Relaxed surfaces of Pt4Ge2GaAl (Pm)

Miller indices refer to the conventional cell with roughly a = 5.6 Å, b = 3.6 Å, c = 6.3 Å, beta = 90.1°. A slab's termination, or an adsorbate's site, needn't be the most stable one. Unless it was free, the lattice is the bulk crystal's, which may come from another functional.

A (011) slab (3 Al, 3 Ga, 6 Ge and 12 Pt atoms), relaxed in RPBE with the first 12 atoms held:
24
Lattice="5.7353 0 0 -0.0152 7.3502 0 0 0 22.702" pbc="T T F"
Ge 0.381 4.217 5.926
Ge 5.339 0.539 5.968
Pt 1.473 2.101 6.816
Pt 4.238 5.721 6.822
Pt 4.347 2.66 7.006
Pt 1.363 6.282 7.028
Ga 3.196 0.527 7.919
Al 2.517 4.187 7.935
Ge 0.401 2.328 9.049
Ge 5.315 5.998 9.046
Pt 1.444 0.17 9.927
Pt 4.27 3.81 9.907
Pt 4.329 0.763 10.194
Pt 1.4 4.385 10.194
Al 2.547 2.275 11.1
Ga 3.15 5.966 11.093
Ge 0.338 0.448 12.272
Ge 5.354 4.131 12.288
Pt 4.248 1.963 13.132
Pt 1.438 5.666 13.181
Pt 1.388 2.589 13.281
Pt 4.318 6.281 13.327
Al 2.468 0.441 13.942
Ga 3.234 4.11 14.061

A (011) slab (3 Al, 3 Ga, 6 Ge and 12 Pt atoms), relaxed in RPBE with the first 12 atoms held:
24
Lattice="5.7353 0 0 -0.0152 7.3502 0 0 0 22.702" pbc="T T F"
Ga 3.241 4.103 6.103
Al 2.474 0.435 6.224
Pt 4.336 6.274 6.815
Pt 1.382 2.582 6.867
Pt 4.249 1.962 7.043
Pt 1.448 5.662 6.995
Ge 0.342 0.442 7.91
Ge 5.364 4.125 7.899
Ga 3.204 5.968 9.046
Al 2.499 2.283 9.052
Pt 4.319 0.771 9.927
Pt 1.412 4.403 9.952
Pt 1.465 0.211 10.198
Pt 4.259 3.843 10.197
Ge 0.329 2.33 11.124
Ge 5.397 5.998 11.122
Ga 3.2 0.514 12.273
Al 2.515 4.177 12.25
Pt 4.344 2.658 13.164
Pt 1.371 6.279 13.152
Pt 1.463 2.087 13.337
Pt 4.253 5.705 13.324
Ge 5.337 0.527 14.204
Ge 0.388 4.206 14.249

A (011) slab with O added as an adsorbate (6 Al, 6 Ga, 12 Ge, 1 O and 24 Pt atoms), relaxed in RPBE with the first 24 atoms held:
49
Lattice="5.7201 7.3502 0 -5.7505 7.3502 0 0 0 22.702" pbc="T T F"
Ge 0.381 4.217 5.926
Ge 0.366 11.568 5.926
Ge -0.397 0.539 5.968
Ge -0.412 7.889 5.968
Pt 1.473 2.101 6.816
Pt -1.498 5.721 6.822
Pt 4.238 5.721 6.822
Pt 1.458 9.451 6.816
Pt -1.388 2.66 7.006
Pt -4.372 6.282 7.028
Pt 1.363 6.282 7.028
Pt -1.403 10.01 7.006
Al -3.219 4.187 7.935
Al 2.517 4.187 7.935
Ga -2.555 7.878 7.919
Ga 3.181 7.878 7.919
Ge 0.401 2.328 9.049
Ge -0.42 5.998 9.046
Ge 0.386 9.678 9.049
Ge -0.435 13.348 9.046
Pt -1.465 3.81 9.907
Pt -4.307 7.52 9.927
Pt 1.429 7.52 9.927
Pt -1.48 11.16 9.907
Pt 4.332 8.109 10.146
Pt 1.409 4.396 10.182
Pt -1.431 8.111 10.185
Pt 1.38 11.73 10.194
Ga -2.609 5.989 11.074
Ga 3.194 5.984 11.089
Al -3.271 9.581 11.079
Al 2.575 9.622 11.106
Ge 0.241 7.812 12.214
Ge -0.47 4.113 12.285
Ge -0.409 11.526 12.261
Pt -4.374 5.815 13
Pt 1.401 5.682 13.053
Pt -1.569 9.337 13.114
Pt 1.273 2.549 13.199
Pt 1.338 9.906 13.234
Pt -1.465 6.295 13.318
Pt -1.559 2.045 13.394
Pt 4.242 6.241 13.439
Al 2.353 7.767 13.937
Ga 3.106 4.068 13.993
Ga -2.703 4.245 14.084
Ge 0.251 0.459 14.173
Al -3.001 7.84 14.457
O -4.334 7.844 15.628

A (011) slab with O added as an adsorbate (6 Al, 6 Ga, 12 Ge, 1 O and 24 Pt atoms), relaxed in RPBE with the first 24 atoms held:
49
Lattice="5.7201 7.3502 0 -5.7505 7.3502 0 0 0 22.702" pbc="T T F"
Ge 0.381 4.217 5.926
Ge 0.366 11.568 5.926
Ge -0.397 0.539 5.968
Ge -0.412 7.889 5.968
Pt 1.473 2.101 6.816
Pt -1.498 5.721 6.822
Pt 4.238 5.721 6.822
Pt 1.458 9.451 6.816
Pt -1.388 2.66 7.006
Pt -4.372 6.282 7.028
Pt 1.363 6.282 7.028
Pt -1.403 10.01 7.006
Al -3.219 4.187 7.935
Al 2.517 4.187 7.935
Ga -2.555 7.878 7.919
Ga 3.181 7.878 7.919
Ge 0.401 2.328 9.049
Ge -0.42 5.998 9.046
Ge 0.386 9.678 9.049
Ge -0.435 13.348 9.046
Pt -1.465 3.81 9.907
Pt -4.307 7.52 9.927
Pt 1.429 7.52 9.927
Pt -1.48 11.16 9.907
Pt 1.386 4.353 10.208
Pt 4.304 8.129 10.168
Pt -1.414 8.165 10.16
Pt 1.381 11.681 10.156
Ga -2.517 5.954 10.949
Ga 3.144 5.963 11.061
Al -3.224 9.613 11.144
Al 2.541 9.644 11.175
Ge -5.378 7.75 12.273
Ge 0.374 7.911 12.322
Ge -0.424 11.306 12.309
Ge -0.491 4.074 12.525
Pt -4.311 5.613 12.766
Pt -1.443 1.859 13.048
Pt 1.438 5.694 13.146
Pt -1.396 6.278 13.125
Pt -1.621 9.18 13.161
Pt 4.298 6.205 13.283
Pt 1.363 2.435 13.361
Pt 1.539 10.018 13.457
Al 2.498 7.793 14
Ga -2.581 11.397 14.006
Al -3.275 7.516 14.287
Ga -3.513 4.745 14.964
O -3.371 6.458 15.714

A (011) slab with O added as an adsorbate (6 Al, 6 Ga, 12 Ge, 1 O and 24 Pt atoms), relaxed in RPBE with the first 24 atoms held:
49
Lattice="5.7201 7.3502 0 -5.7505 7.3502 0 0 0 22.702" pbc="T T F"
Ga -2.494 4.103 6.103
Ga -2.509 11.453 6.103
Al -3.276 7.785 6.224
Al 2.459 7.785 6.224
Pt -1.399 6.274 6.815
Pt 4.336 6.274 6.815
Pt 1.382 2.582 6.867
Pt 1.367 9.933 6.867
Pt -1.487 1.962 7.043
Pt -4.287 5.662 6.995
Pt 1.448 5.662 6.995
Pt -1.502 9.313 7.043
Ge 0.342 0.442 7.91
Ge -0.371 4.125 7.899
Ge 0.327 7.792 7.91
Ge -0.386 11.475 7.899
Ga -2.531 5.968 9.046
Ga 3.204 5.968 9.046
Al -3.251 9.633 9.052
Al 2.484 9.633 9.052
Pt -1.431 8.122 9.927
Pt 4.304 8.122 9.927
Pt 1.412 4.403 9.952
Pt 1.396 11.754 9.952
Pt -1.473 3.851 10.202
Pt -4.287 7.573 10.204
Pt 1.455 7.568 10.2
Pt -1.493 11.188 10.185
Ge 0.334 2.332 11.13
Ge -0.345 6.012 11.12
Ge 0.308 9.681 11.128
Ge -0.371 13.357 11.121
Al -3.224 4.201 12.264
Al 2.528 4.216 12.254
Ga -2.561 7.891 12.263
Ga 3.184 7.902 12.282
Pt -1.38 2.687 13.137
Pt -4.384 6.308 13.136
Pt 1.354 6.319 13.141
Pt -1.411 10.018 13.187
Pt 1.485 2.142 13.34
Pt -1.495 5.755 13.325
Pt 4.236 5.755 13.307
Pt 1.432 9.472 13.344
Ge 0.373 4.237 14.219
Ge -0.417 7.901 14.244
Ge 0.357 11.613 14.233
Ge -0.329 0.572 14.345
O 5.061 7.796 15.993

A (011) slab (6 Al, 6 Ga, 12 Ge and 24 Pt atoms), relaxed in RPBE with the first 24 atoms held:
48
Lattice="5.7201 7.3502 0 -5.7505 7.3502 0 0 0 22.702" pbc="T T F"
Ge 0.381 4.217 5.926
Ge 0.366 11.568 5.926
Ge -0.397 0.539 5.968
Ge -0.412 7.889 5.968
Pt 1.473 2.101 6.816
Pt -1.498 5.721 6.822
Pt 4.238 5.721 6.822
Pt 1.458 9.451 6.816
Pt -1.388 2.66 7.006
Pt -4.372 6.282 7.028
Pt 1.363 6.282 7.028
Pt -1.403 10.01 7.006
Al -3.219 4.187 7.935
Al 2.517 4.187 7.935
Ga -2.555 7.878 7.919
Ga 3.181 7.878 7.919
Ge 0.401 2.328 9.049
Ge -0.42 5.998 9.046
Ge 0.386 9.678 9.049
Ge -0.435 13.348 9.046
Pt -1.465 3.81 9.907
Pt -4.307 7.52 9.927
Pt 1.429 7.52 9.927
Pt -1.48 11.16 9.907
Pt 1.413 4.403 10.182
Pt -1.447 8.107 10.194
Pt 4.34 8.107 10.155
Pt 1.386 11.737 10.201
Ga -2.648 5.98 11.128
Ga 3.201 5.987 11.101
Al -3.304 9.6 11.102
Al 2.568 9.609 11.088
Ge -0.409 4.035 12.242
Ge 0.259 7.776 12.228
Ge -0.366 11.547 12.242
Pt -1.508 9.392 13.026
Pt 1.422 5.624 13.067
Pt 1.366 9.906 13.224
Pt -1.457 1.971 13.288
Pt 1.325 2.543 13.345
Pt -4.33 5.666 13.293
Pt -1.402 6.168 13.313
Pt 4.339 6.238 13.414
Al -3.185 7.784 13.717
Al 2.417 7.747 13.807
Ga 3.178 4.093 14.059
Ga -2.573 4.087 14.174
Ge 0.161 0.465 14.544

A (011) slab with CO added as an adsorbate (6 Al, 1 C, 6 Ga, 12 Ge, 1 O and 24 Pt atoms), relaxed in RPBE with the first 24 atoms held:
50
Lattice="5.7201 7.3502 0 -5.7505 7.3502 0 0 0 22.702" pbc="T T F"
Ge 0.381 4.217 5.926
Ge 0.366 11.568 5.926
Ge -0.397 0.539 5.968
Ge -0.412 7.889 5.968
Pt 1.473 2.101 6.816
Pt -1.498 5.721 6.822
Pt 4.238 5.721 6.822
Pt 1.458 9.451 6.816
Pt -1.388 2.66 7.006
Pt -4.372 6.282 7.028
Pt 1.363 6.282 7.028
Pt -1.403 10.01 7.006
Al -3.219 4.187 7.935
Al 2.517 4.187 7.935
Ga -2.555 7.878 7.919
Ga 3.181 7.878 7.919
Ge 0.401 2.328 9.049
Ge -0.42 5.998 9.046
Ge 0.386 9.678 9.049
Ge -0.435 13.348 9.046
Pt -1.465 3.81 9.907
Pt -4.307 7.52 9.927
Pt 1.429 7.52 9.927
Pt -1.48 11.16 9.907
Pt 1.424 4.412 10.198
Pt -1.436 8.114 10.199
Pt 4.307 8.104 10.207
Pt 1.378 11.742 10.19
Ga -2.585 5.961 11.089
Al -3.226 9.637 11.082
Al 2.516 9.627 11.078
Ga 3.198 5.979 11.24
Ge 0.283 7.806 12.244
Ge 0.268 0.423 12.251
Ge -0.405 4.157 12.254
Ge -0.444 11.507 12.275
Pt -1.516 1.979 13.104
Pt -4.322 5.654 13.118
Pt 1.419 5.666 13.139
Pt -1.537 9.329 13.094
Pt 1.329 2.584 13.25
Pt 1.348 9.966 13.246
Pt -1.444 6.294 13.338
Pt 4.331 6.269 13.795
Al -3.314 7.799 13.872
Al 2.387 7.818 13.888
Ga -2.52 4.121 14.061
Ga 3.143 4.058 14.091
C 4.928 6.517 15.596
O -0.467 14.008 16.69

A (011) slab with CO added as an adsorbate (6 Al, 1 C, 6 Ga, 12 Ge, 1 O and 24 Pt atoms), relaxed in RPBE with the first 24 atoms held:
50
Lattice="5.7201 7.3502 0 -5.7505 7.3502 0 0 0 22.702" pbc="T T F"
Ga -2.494 4.103 6.103
Ga -2.509 11.453 6.103
Al -3.276 7.785 6.224
Al 2.459 7.785 6.224
Pt -1.399 6.274 6.815
Pt 4.336 6.274 6.815
Pt 1.382 2.582 6.867
Pt 1.367 9.933 6.867
Pt -1.487 1.962 7.043
Pt -4.287 5.662 6.995
Pt 1.448 5.662 6.995
Pt -1.502 9.313 7.043
Ge 0.342 0.442 7.91
Ge -0.371 4.125 7.899
Ge 0.327 7.792 7.91
Ge -0.386 11.475 7.899
Ga -2.531 5.968 9.046
Ga 3.204 5.968 9.046
Al -3.251 9.633 9.052
Al 2.484 9.633 9.052
Pt -1.431 8.122 9.927
Pt 4.304 8.122 9.927
Pt 1.412 4.403 9.952
Pt 1.396 11.754 9.952
Pt -1.46 3.851 10.199
Pt -4.311 7.55 10.22
Pt 1.454 7.575 10.198
Pt -1.496 11.19 10.19
Ge 0.352 2.325 11.117
Ge -0.353 6.009 11.111
Ge 0.317 9.692 11.124
Ge -0.4 13.329 11.258
Al -3.198 4.15 12.222
Al 2.6 4.21 12.231
Ga 3.252 7.816 12.276
Ga -2.525 7.865 12.262
Pt 1.364 6.309 13.047
Pt -1.345 2.635 13.13
Pt -4.329 6.267 13.162
Pt -1.341 10.005 13.156
Pt 1.543 2.128 13.317
Pt -1.486 5.691 13.324
Pt 1.494 9.386 13.296
Pt 4.283 5.649 13.635
Ge -0.242 0.578 14.217
Ge 0.4 4.227 14.177
Ge -0.399 7.882 14.212
Ge 0.659 11.504 14.399
C 3.639 5.408 15.431
O 3.252 5.28 16.513

A (011) slab with CO added as an adsorbate (6 Al, 1 C, 6 Ga, 12 Ge, 1 O and 24 Pt atoms), relaxed in RPBE with the first 24 atoms held:
50
Lattice="5.7201 7.3502 0 -5.7505 7.3502 0 0 0 22.702" pbc="T T F"
Ge 0.381 4.217 5.926
Ge 0.366 11.568 5.926
Ge -0.397 0.539 5.968
Ge -0.412 7.889 5.968
Pt 1.473 2.101 6.816
Pt -1.498 5.721 6.822
Pt 4.238 5.721 6.822
Pt 1.458 9.451 6.816
Pt -1.388 2.66 7.006
Pt -4.372 6.282 7.028
Pt 1.363 6.282 7.028
Pt -1.403 10.01 7.006
Al -3.219 4.187 7.935
Al 2.517 4.187 7.935
Ga -2.555 7.878 7.919
Ga 3.181 7.878 7.919
Ge 0.401 2.328 9.049
Ge -0.42 5.998 9.046
Ge 0.386 9.678 9.049
Ge -0.435 13.348 9.046
Pt -1.465 3.81 9.907
Pt -4.307 7.52 9.927
Pt 1.429 7.52 9.927
Pt -1.48 11.16 9.907
Pt 1.402 4.373 10.202
Pt -1.414 8.109 10.188
Pt 4.315 8.107 10.196
Pt 1.386 11.724 10.201
Ga -2.587 5.971 11.098
Ga 3.147 5.966 11.099
Al -3.194 9.612 11.108
Al 2.535 9.62 11.104
Ge -0.402 4.143 12.291
Ge -5.39 7.795 12.295
Ge 0.309 7.792 12.273
Ge -0.41 11.455 12.29
Pt -1.486 1.961 13.131
Pt -4.307 5.652 13.143
Pt -1.522 9.289 13.15
Pt 1.437 5.656 13.175
Pt 1.372 2.599 13.26
Pt -1.437 6.288 13.334
Pt 4.32 6.265 13.33
Pt 1.375 9.936 13.278
Al 2.453 7.785 13.926
Ga -2.514 4.118 14.086
Al -3.3 7.784 14.068
Ga -2.526 11.444 14.08
C -3.781 7.802 16.068
O -4.025 7.804 17.191

A (011) slab (6 Al, 6 Ga, 12 Ge and 24 Pt atoms), relaxed in RPBE with the first 24 atoms held:
48
Lattice="5.7201 7.3502 0 -5.7505 7.3502 0 0 0 22.702" pbc="T T F"
Ge 0.381 4.217 5.926
Ge 0.366 11.568 5.926
Ge -0.397 0.539 5.968
Ge -0.412 7.889 5.968
Pt 1.473 2.101 6.816
Pt -1.498 5.721 6.822
Pt 4.238 5.721 6.822
Pt 1.458 9.451 6.816
Pt -1.388 2.66 7.006
Pt -4.372 6.282 7.028
Pt 1.363 6.282 7.028
Pt -1.403 10.01 7.006
Al -3.219 4.187 7.935
Al 2.517 4.187 7.935
Ga -2.555 7.878 7.919
Ga 3.181 7.878 7.919
Ge 0.401 2.328 9.049
Ge -0.42 5.998 9.046
Ge 0.386 9.678 9.049
Ge -0.435 13.348 9.046
Pt -1.465 3.81 9.907
Pt -4.307 7.52 9.927
Pt 1.429 7.52 9.927
Pt -1.48 11.16 9.907
Pt 1.399 4.385 10.194
Pt -1.426 8.111 10.197
Pt 4.31 8.111 10.197
Pt 1.384 11.735 10.194
Ga -2.588 5.965 11.101
Ga 3.147 5.966 11.103
Al -3.203 9.626 11.106
Al 2.533 9.626 11.106
Ge 0.333 0.442 12.272
Ge -0.388 4.13 12.291
Ge 0.319 7.793 12.271
Ge -0.404 11.48 12.292
Pt -1.492 1.959 13.13
Pt -1.507 9.309 13.129
Pt -4.304 5.662 13.189
Pt 1.432 5.662 13.19
Pt 1.382 2.588 13.284
Pt -1.425 6.276 13.333
Pt 4.311 6.275 13.336
Pt 1.367 9.939 13.283
Al -3.291 7.792 13.947
Al 2.444 7.793 13.948
Ga -2.507 4.106 14.069
Ga -2.523 11.455 14.072
